Relaxed point defects in Tm2S3 (R-3c)

Each is one defect in a periodic cell, named by the atoms that it adds and removes. Nearby atoms may have rearranged, and its site needn't be the most stable one. Unless it was free, the lattice is the bulk crystal's, which may come from another functional.

Ca in place of one Tm atom (CaS30Tm19, charge +1), loosely relaxed in r2SCAN:
50
Lattice="0 -7.8117 -6.0919 10.1477 -5.8588 0 -3.3826 -9.7646 6.0919" pbc="T T T"
Tm 3.481 -9.747 -5.835
S 7.574 -13.543 -4.586
S 4.706 -11.731 -4.617
S 1.291 -10.178 -4.514
Ca -0.064 -8.003 -3.844
Tm 3.42 -13.704 -3.391
Tm 6.671 -11.769 -2.811
Tm 0.065 -11.716 -2.681
S 0.104 -6.099 -1.88
S 2.415 -15.478 -1.551
S 5.477 -13.792 -1.561
S 5.658 -9.595 -1.585
S 5.788 -6.071 -1.572
S 2.482 -3.678 -1.563
S 5.769 -17.811 -1.477
S -1.27 -13.669 -1.477
S 2.454 -11.956 -1.522
S -0.885 -9.523 -1.5
S 8.859 -7.921 -1.483
S 8.483 -11.786 -0.779
Tm 0.063 -15.647 -0.371
Tm 6.878 -15.704 -0.316
Tm 0.13 -3.973 -0.232
Tm 3.559 -10.063 -0.128
Tm 3.505 -13.803 0.255
Tm 6.779 -7.878 0.264
Tm 6.842 -19.585 0.357
Tm -0.143 -7.82 0.391
S 1.116 -13.729 1.41
S 4.387 -8.046 1.434
S 1.09 -17.371 1.533
S 4.783 -15.723 1.508
S -1.856 -15.621 1.491
S -2.29 -11.571 1.537
S 1.411 -9.717 1.453
S 4.491 -19.814 1.591
S 7.756 -13.939 1.628
S 4.493 -11.674 1.604
S 1.025 -5.793 1.603
S 8.137 -9.638 1.697
Tm 3.443 -17.643 2.735
Tm 0.067 -11.623 2.728
Tm 6.879 -11.724 2.834
Tm 0.231 -15.357 3.142
Tm 6.755 -15.715 3.382
Tm 3.459 -9.769 3.38
S 2.138 -11.723 4.535
S 5.825 -13.554 4.637
S -1.002 -9.945 4.563
Tm 3.428 -13.709 5.769

Ca in place of one Tm atom (CaS30Tm19, charge +3), loosely relaxed in r2SCAN:
50
Lattice="0 -7.8117 -6.0919 10.1477 -5.8588 0 -3.3826 -9.7646 6.0919" pbc="T T T"
Tm 3.481 -9.697 -5.798
S 7.374 -13.528 -4.576
S 4.695 -11.661 -4.557
S 1.399 -10.237 -4.368
Ca -0.446 -8.479 -3.868
Tm 3.436 -13.685 -3.363
Tm 6.657 -11.73 -2.815
Tm 0.082 -11.838 -2.586
S 1.122 -6.624 -2.643
S -0.587 -6.012 -1.619
S 5.761 -17.718 -1.515
S 2.375 -15.459 -1.515
S 5.467 -13.686 -1.486
S 2.438 -11.979 -1.468
S 5.719 -9.61 -1.54
S 5.842 -6.027 -1.536
S 2.398 -3.637 -1.536
S -1.34 -13.719 -1.412
S -0.879 -9.615 -1.396
S 8.856 -7.834 -1.416
Tm 0.083 -15.647 -0.315
Tm 6.829 -15.629 -0.301
Tm 3.561 -10.058 -0.135
Tm 0.183 -3.801 -0.115
Tm 6.699 -19.396 0.331
Tm 3.441 -13.776 0.324
Tm 6.713 -7.887 0.276
Tm -0.101 -7.909 0.503
S -2.395 -15.883 1.43
S 0.972 -13.746 1.439
S 4.328 -8.036 1.435
S 4.757 -15.694 1.533
S 7.74 -13.809 1.537
S 1.409 -9.772 1.482
S 4.431 -19.744 1.596
S 4.451 -11.659 1.64
S -2.342 -11.503 1.573
S 8.204 -9.671 1.614
S 1.04 -5.799 1.559
S 0.928 -17.312 1.684
Tm 3.414 -17.597 2.767
Tm 6.834 -11.675 2.828
Tm 0 -11.605 2.764
Tm 0.309 -15.305 3.342
Tm 6.724 -15.626 3.398
Tm 3.408 -9.755 3.387
S 2.083 -11.701 4.555
S -1.045 -9.9 4.609
S 5.801 -13.468 4.661
Tm 3.401 -13.64 5.793

Ca in place of one Tm atom (CaS30Tm19, charge +2, atomic moments summing to 0.7 μB), loosely relaxed in r2SCAN:
50
Lattice="0 -7.8117 -6.0919 10.1477 -5.8588 0 -3.3826 -9.7646 6.0919" pbc="T T T"
Tm 3.482 -9.723 -5.835
S 4.662 -11.774 -4.682
S 7.577 -13.53 -4.601
S 1.311 -10.191 -4.491
Ca -0.095 -8.067 -3.818
Tm 3.394 -13.734 -3.395
Tm 6.565 -11.778 -2.887
Tm 0.071 -11.731 -2.66
S 0.246 -6.144 -1.829
S 5.46 -13.79 -1.571
S 5.716 -9.62 -1.568
S 5.813 -6.078 -1.571
S 2.475 -3.648 -1.565
S 5.765 -17.805 -1.476
S 2.383 -15.486 -1.544
S -1.284 -13.666 -1.453
S 2.462 -11.962 -1.527
S -0.878 -9.526 -1.49
S 8.871 -7.91 -1.488
S 8.558 -11.766 -0.949
Tm 6.861 -15.698 -0.334
Tm 0.06 -15.626 -0.339
Tm 0.155 -3.928 -0.216
Tm 3.59 -10.074 -0.137
Tm 3.495 -13.799 0.261
Tm 6.784 -7.871 0.27
Tm 6.813 -19.557 0.359
Tm -0.106 -7.905 0.456
S 1.096 -13.724 1.417
S 4.39 -8.058 1.435
S 4.786 -15.718 1.503
S -2.296 -11.544 1.53
S 1.434 -9.758 1.455
S 4.473 -19.819 1.588
S 1.055 -17.353 1.565
S -1.933 -15.616 1.607
S 7.758 -13.886 1.569
S 4.493 -11.684 1.612
S 1.006 -5.81 1.581
S 8.166 -9.66 1.662
Tm 3.447 -17.641 2.732
Tm 0.047 -11.616 2.739
Tm 6.872 -11.696 2.839
Tm 0.263 -15.336 3.187
Tm 6.745 -15.699 3.377
Tm 3.458 -9.776 3.382
S 2.127 -11.715 4.537
S 5.84 -13.537 4.633
S -1.013 -9.906 4.57
Tm 3.437 -13.701 5.739
